Relaxed structures from a DFT study of the aqueous cleavage of the Si-Si bond of Si(OSiH3)2(SiH3)-SiH3 (a cluster model of silicon under its native oxide) by F⁻; 3 further explicit waters

They can include metastable forms and fragments. Learned potentials proposed many of the starting structures.

The reactants' complex (1 F, 18 H, 5 O and 5 Si atoms, charge -1, singlet), relaxed in B3LYP-D4 in a continuum of water:
29
pbc="F F F"
Si 0.689 2.483 3.544
O 1.353 1.796 2.21
Si 0.858 0.865 0.902
Si 0.715 2.359 -0.896
O -0.635 0.348 1.413
Si -1.891 -0.567 0.87
Si 2.434 -0.86 0.778
F 0.206 -0.505 -1.053
O 0.261 -3.062 -1.511
O -2.101 -2.756 -3.003
O -1.317 -0.055 -3.109
H -0.47 3.339 3.182
H 1.728 3.32 4.192
H 0.232 1.448 4.506
H 1.087 3.745 -0.484
H -0.674 2.428 -1.426
H 1.624 1.983 -2.011
H -1.513 -1.983 0.668
H -2.511 -0.009 -0.351
H -2.907 -0.52 1.955
H 3.14 -0.884 -0.53
H 3.483 -0.72 1.832
H 1.79 -2.184 0.989
H 0.271 -2.09 -1.288
H 0.16 -3.51 -0.659
H -1.962 -1.79 -3.121
H -1.319 -3.014 -2.466
H -0.734 -0.175 -2.308
H -2 0.569 -2.824

The products' complex (1 F, 18 H, 5 O and 5 Si atoms, charge -1, singlet), relaxed in B3LYP-D4 in a continuum of water:
29
pbc="F F F"
Si -1.174 2.239 -1.656
O -0.587 1.201 -0.533
Si 0.941 0.769 -0.013
Si 2.371 -0.448 -1.433
O 0.29 -0.638 0.831
Si 1.002 -1.716 1.834
Si -1.416 -2.161 -1.8
F 1.631 2.207 -0.845
O -0.706 1.734 3.244
O 1.459 1.432 1.459
O -2.244 -0.181 1.796
H -2.625 1.955 -1.795
H -1.016 3.657 -1.247
H -0.53 2.044 -2.979
H 3.803 -0.123 -1.159
H 2.135 -0.085 -2.86
H 2.255 -1.932 -1.348
H 0.388 -3.053 1.638
H 2.462 -1.819 1.563
H 0.825 -1.331 3.259
H -2.423 -1.44 -0.99
H -0.503 -1.199 -2.457
H -0.646 -3.097 -0.949
H -1.348 1.12 2.828
H -1.4 -0.344 1.31
H 0.086 1.653 2.67
H 1.92 2.276 1.344
H -2.118 -2.942 -2.853
H -2.832 0.222 1.141

An intermediate (1 F, 18 H, 5 O and 5 Si atoms, charge -1, singlet), relaxed in B3LYP-D4 in a continuum of water:
29
pbc="F F F"
Si -2.188 -0.781 0.96
O -0.635 -0.785 0.407
Si 0.069 -0.214 -1.033
Si 1.867 1.299 -0.919
O 1.23 -1.555 -1.093
Si 1.243 -3.022 -0.378
Si -0.901 -0.93 -3.054
F -1.127 1.201 -0.988
O 0.862 2.453 2.632
O 1.027 -0.329 2.684
O -1.146 3.099 0.882
H -2.537 0.495 1.629
H -3.139 -1.026 -0.152
H -2.3 -1.879 1.95
H 2.65 1.224 -2.189
H 1.513 2.734 -0.729
H 2.815 0.931 0.171
H 1.577 -2.95 1.069
H -0.059 -3.731 -0.508
H 2.283 -3.856 -1.04
H -1.236 -2.383 -2.985
H -2.137 -0.221 -3.495
H 0.085 -0.79 -4.168
H 1.67 2.85 2.272
H 0.149 2.703 1.992
H 0.535 -0.595 1.884
H 0.985 0.655 2.668
H -1.991 3.004 1.347
H -1.164 2.401 0.185

An intermediate (1 F, 18 H, 5 O and 5 Si atoms, charge -1, singlet), relaxed in B3LYP-D4 in a continuum of water:
29
pbc="F F F"
Si -0.982 1.394 1.892
O 0.296 0.396 1.523
Si 0.702 -1.178 1.346
Si 1.691 -1.665 -0.714
O -0.538 -2.134 1.766
Si -1.922 -2.959 1.4
Si -1.708 -0.076 -1.746
F 1.816 -1.441 2.502
O 2.801 1.766 0.756
O -0.364 2.978 -1.881
O 2.301 2.353 -1.911
H -2.255 0.762 1.485
H -0.773 2.672 1.181
H -0.985 1.629 3.356
H 3.149 -1.885 -0.519
H 1.093 -2.911 -1.255
H 1.495 -0.551 -1.669
H -2.155 -3.915 2.509
H -1.756 -3.699 0.13
H -3.059 -2.019 1.305
H -1.432 -0.987 -2.944
H -1.125 -1.023 -0.699
H -3.166 -0.492 -1.546
H 1.949 1.429 1.081
H 2.632 1.975 -0.193
H -0.829 2.084 -1.821
H -0.568 3.41 -1.037
H 1.335 2.581 -1.92
H 2.354 1.504 -2.377
